Relaxed structures: I-42d MgGeP2(001) on Pm-3m SrTiO3(100)

1 cell of MgGeP2(001) on 2 of SrTiO3(100), with [100] along [011]; the film is strained by −4.0% and −4.0% in the plane and +5.2% along its normal. The learned potential PET-MAD placed the film on the substrate, for up to three pairs of terminations. DFT then relaxed up to 6 Å on each side of the interface, with the rest of the substrate held and the rest of the film rigid, and the same atoms of each slab alone.

The interface (7 Ge, 7 Mg, 30 O, 14 P, 10 Sr and 10 Ti atoms), relaxed in r2SCAN+rVV10:
78
Lattice="3.902 3.902 0 -3.902 3.902 0 0 0 51.2" pbc="T T F"
O 1.948 1.948 6.566
O 1.948 5.85 6.566
Sr -3.898 3.904 6.774
Sr 0.004 3.904 6.774
O -0.001 1.949 8.512
Ti -1.95 1.952 8.466
Ti 1.952 1.952 8.466
O -1.952 3.9 8.511
O 1.95 3.9 8.511
O -0.001 5.851 8.512
O 1.95 1.949 10.477
Sr -3.9 3.903 10.52
Sr 0.002 3.903 10.52
O 1.95 5.851 10.477
Ti -1.951 1.951 12.412
O 0 1.951 12.412
Ti 1.951 1.951 12.412
O -1.951 3.902 12.412
O 1.951 3.902 12.412
O 0 5.853 12.412
Sr 0 0 14.363
O -1.951 1.951 14.363
O 1.951 1.951 14.363
Sr 0 3.902 14.363
Ti -1.951 1.951 16.314
O 0 1.951 16.314
Ti 1.951 1.951 16.314
O -1.951 3.902 16.314
O 1.951 3.902 16.314
O 0 5.853 16.314
Sr 0 0 18.265
O -1.951 1.951 18.265
O 1.951 1.951 18.265
Sr 0 3.902 18.265
Ti -1.95 1.987 20.239
O 0.007 1.991 20.167
Ti 1.932 1.969 20.18
O -1.984 3.897 20.176
O 1.998 3.889 20.234
O -0.002 5.813 20.266
Sr 0.007 3.939 22.064
Sr -0.029 0.038 22.174
O 1.836 1.852 22.172
O -1.85 1.972 22.176
O 1.786 3.859 23.919
Ti 1.885 2.044 24.034
O -1.503 3.884 23.993
O 0.047 6.114 24.035
Ti 1.835 5.808 24.183
O 0.062 1.611 24.396
P -1.44 4.001 25.68
Mg 0.044 0.913 26.322
Ge 0.677 4.727 26.6
P 0.115 6.644 27.831
P 0.441 2.841 27.944
Mg -1.703 2.763 29.247
Ge 2.264 2.696 29.352
P 2.36 4.598 30.683
P -1.727 4.756 30.729
Ge 0.313 0.79 32.098
Mg 0.313 4.692 32.095
P 0.204 2.638 33.488
P 0.42 6.745 33.488
Ge -1.639 2.742 34.884
Mg 2.262 2.742 34.879
P -1.533 4.587 36.274
P 2.159 4.797 36.274
Mg 0.313 0.79 37.666
Ge 0.313 4.692 37.668
P 0.406 2.832 39.038
P 0.259 6.546 39.08
Ge 2.257 2.763 40.395
Mg -1.583 2.659 40.529
P -1.681 4.827 41.789
P 2.246 4.496 41.982
Ge -3.501 4.181 42.987
Mg 0.151 4.902 43.523
P -2.722 3.02 44.647

The strained slab of I-42d MgGeP2(001) alone (7 Ge, 7 Mg and 14 P atoms), relaxed in r2SCAN+rVV10:
28
Lattice="3.902 3.902 0 -3.902 3.902 0 0 0 33.6" pbc="T T F"
P -1.436 3.702 7.124
Mg 0.436 0.968 8.125
Ge -0.229 4.564 8.699
P 0.049 6.635 9.674
P 0.407 2.753 9.909
Mg -1.783 2.669 11.12
Ge 2.249 2.721 11.291
P 2.318 4.583 12.634
P -1.77 4.712 12.598
Ge 0.273 0.768 14.014
Mg 0.274 4.67 14.011
P 0.164 2.616 15.403
P 0.38 6.723 15.404
Ge -1.678 2.72 16.799
Mg 2.223 2.72 16.794
P -1.573 4.565 18.189
P 2.12 4.775 18.19
Mg 0.273 0.768 19.581
Ge 0.273 4.67 19.584
P 0.367 2.81 20.954
P 0.22 6.524 20.996
Ge 2.218 2.741 22.311
Mg -1.623 2.637 22.444
P -1.72 4.805 23.705
P 2.206 4.474 23.898
Ge -3.54 4.159 24.902
Mg 0.112 4.881 25.438
P -2.761 2.998 26.562

The interface (7 Ge, 7 Mg, 30 O, 14 P, 10 Sr and 10 Ti atoms), relaxed in r2SCAN+rVV10:
78
Lattice="3.902 3.902 0 -3.902 3.902 0 0 0 51.2" pbc="T T F"
O 0.046 1.98 6.534
O -1.913 3.937 6.528
O 1.989 3.937 6.528
O 0.046 5.881 6.534
Ti 1.89 1.905 6.622
Ti 1.89 5.806 6.622
Sr -0.035 3.886 8.362
Sr 3.867 3.886 8.362
O -1.932 1.957 8.463
O -1.932 5.859 8.463
Ti 1.908 1.948 10.43
O 0.022 1.952 10.413
O -1.923 3.902 10.414
O 1.979 3.902 10.414
Ti 1.908 5.85 10.43
O 0.022 5.854 10.413
Sr 0 0 12.352
O -1.951 1.951 12.352
O 1.951 1.951 12.352
Sr 0 3.902 12.352
Ti -1.951 1.951 14.303
O 0 1.951 14.303
Ti 1.951 1.951 14.303
O -1.951 3.902 14.303
O 1.951 3.902 14.303
O 0 5.853 14.303
Sr 0 0 16.254
O -1.951 1.951 16.254
O 1.951 1.951 16.254
Sr 0 3.902 16.254
Ti -1.951 1.951 18.205
O 0 1.951 18.205
Ti 1.951 1.951 18.205
O -1.951 3.902 18.205
O 1.951 3.902 18.205
O 0 5.853 18.205
Sr -0.001 3.894 20.12
Sr 3.892 3.908 20.134
O 1.94 2.005 20.165
O 1.978 5.799 20.155
O -1.909 3.909 22.018
Ti 1.905 5.849 22.058
O 0.003 5.894 22.061
O 0.011 1.905 22.153
O 1.915 3.907 22.222
Ti -1.958 5.837 22.162
Sr -0.088 3.799 23.902
Sr 0 0.034 23.998
O -1.994 2.139 24.009
O -1.837 5.74 24.144
P 1.514 5.444 25.58
Mg -1.649 6.047 26.225
Ge -0.515 2.126 26.807
P 3.098 4.023 27.929
P -1.03 4.125 27.89
Ge -2.859 3.994 29.344
Mg 1.024 4.079 29.325
P 1.134 1.983 30.711
P 0.976 6.084 30.767
Mg -0.899 2.09 32.122
Ge -0.899 5.992 32.125
P 2.894 3.938 33.515
P -0.792 4.142 33.515
Mg -2.851 4.041 34.906
Ge 1.051 4.042 34.911
P 0.947 2.194 36.301
P 1.157 5.886 36.301
Ge -0.899 2.09 37.695
Mg -0.899 5.992 37.693
P -0.952 3.943 39.107
P 3.096 4.131 39.065
Ge -2.856 4.062 40.422
Mg 1.107 3.958 40.556
P 1.01 6.126 41.816
P 1.034 1.893 42.009
Ge -0.81 5.48 43.014
Mg -1.06 2.3 43.55
P -0.032 4.319 44.674
